Relaxed surfaces of TiNa2Se3 (C2/m)

Miller indices refer to the conventional cell with roughly a = 6.6 Å, b = 11.4 Å, c = 7.2 Å, beta = 108.0°. A slab's termination, or an adsorbate's site, needn't be the most stable one. Unless it was free, the lattice is the bulk crystal's, which may come from another functional.

A (10-1) slab (16 Na, 24 Se and 8 Ti atoms), relaxed in r2SCAN+rVV10:
48
Lattice="8.0797 0 0 0 11.6662 0 0 0 23.691" pbc="T T F"
Se 6.262 3.562 7.337
Se 6.262 8.104 7.337
Se 1.499 0 7.442
Na 4.139 5.833 7.422
Na 8.051 5.833 7.511
Se 6.338 0 7.634
Na 3.999 1.765 7.626
Na 3.999 9.901 7.626
Se 1.834 3.598 7.867
Se 1.834 8.068 7.867
Ti 7.94 1.956 8.052
Ti 7.94 9.71 8.052
Na 5.899 4.033 10.236
Na 5.899 7.633 10.236
Se 3.559 5.833 10.292
Na 1.889 0 10.403
Na 5.799 0 10.445
Ti 1.887 3.892 10.383
Ti 1.887 7.775 10.383
Se 7.995 2.098 10.454
Se 0.17 5.833 10.469
Se 7.995 9.569 10.454
Se 3.744 2.166 10.697
Se 3.744 9.5 10.697
Se 1.778 3.667 12.994
Se 1.778 7.999 12.994
Se 5.351 0 13.222
Se 5.607 3.736 13.237
Na 7.802 5.833 13.246
Se 5.607 7.931 13.237
Ti 3.634 1.941 13.308
Na 3.633 5.833 13.288
Ti 3.634 9.725 13.308
Se 1.962 0 13.399
Na 7.702 1.8 13.455
Na 7.702 9.866 13.455
Ti 5.661 3.877 15.639
Ti 5.661 7.789 15.639
Se 3.688 2.235 15.824
Se 3.688 9.431 15.824
Na 1.523 4.068 16.065
Se 7.263 5.833 16.057
Na 1.523 7.598 16.065
Na 5.55 0 16.18
Se 4.023 5.833 16.249
Na 1.383 0 16.269
Se 7.339 2.271 16.354
Se 7.339 9.395 16.354

A (131) slab (16 Na, 24 Se and 8 Ti atoms), relaxed in r2SCAN+rVV10:
48
Lattice="8.9907 0 0 4.0041 10.5152 0 0 0 23.6804" pbc="T T F"
Se 10.386 7.787 7.304
Se 4.45 1.343 7.398
Se 8.902 3.156 7.423
Na 4.225 7.275 7.453
Na 7.802 9.082 7.54
Na 7.288 0.348 7.552
Na 5.851 3.768 7.644
Se 2.861 4.546 7.588
Se 7.067 6.293 7.869
Se 5.133 10.305 7.882
Ti 9.573 5.607 8.013
Ti 2.228 2.118 8.066
Na 10.554 8.294 10.208
Na 5.016 1.236 10.302
Se 4.533 7.55 10.334
Na 8.533 2.988 10.359
Na 3.215 4.84 10.413
Se 9.423 5.722 10.42
Ti 6.85 6.547 10.396
Ti 5.271 9.987 10.397
Se 2.234 1.971 10.465
Se 7.625 9.01 10.515
Se 7.798 0.26 10.671
Se 5.95 4.157 10.686
Se 7.045 6.358 12.995
Se 5.197 10.255 13.01
Se 5.37 1.505 13.165
Se 10.76 8.544 13.216
Ti 7.724 0.528 13.283
Se 8.462 2.965 13.347
Ti 6.144 3.968 13.285
Se 3.572 4.794 13.261
Na 9.78 5.675 13.268
Na 4.462 7.528 13.321
Na 7.978 9.279 13.378
Na 2.441 2.221 13.473
Ti 10.767 8.398 15.615
Ti 3.422 4.908 15.668
Se 7.862 0.21 15.799
Se 5.928 4.223 15.811
Na 7.144 6.747 16.037
Na 5.193 1.434 16.14
Se 10.133 5.969 16.092
Na 5.706 10.167 16.128
Na 8.77 3.24 16.227
Se 4.093 7.359 16.258
Se 8.545 9.173 16.283
Se 2.609 2.728 16.376

A (010) slab (8 Na, 12 Se and 4 Ti atoms), relaxed in r2SCAN+rVV10:
24
Lattice="6.7136 0 0 -2.2835 6.7569 0 0 0 24.9592" pbc="T T F"
Na 5.627 1.829 6.441
Se 2.661 5.849 6.915
Se 1.665 1.361 6.988
Ti 3.282 0.144 8.185
Na 2.246 3.567 8.824
Na -0.016 0.053 9.199
Se 4.331 1.706 9.687
Se 0.11 5.298 9.731
Na -1.144 3.49 11.504
Se 1.205 1.55 11.599
Se 3.214 5.442 11.598
Ti 3.332 0.119 11.698
Ti -0.025 0.123 13.248
Se 4.56 1.551 13.342
Se -0.144 5.443 13.348
Na 2.211 3.49 13.439
Se 3.461 5.3 15.212
Se 0.969 1.708 15.255
Na 3.334 0.053 15.748
Na -1.115 3.569 16.122
Ti 6.631 0.147 16.759
Se 5.012 1.363 17.954
Se -0.704 5.851 18.028
Na 2.263 1.831 18.505
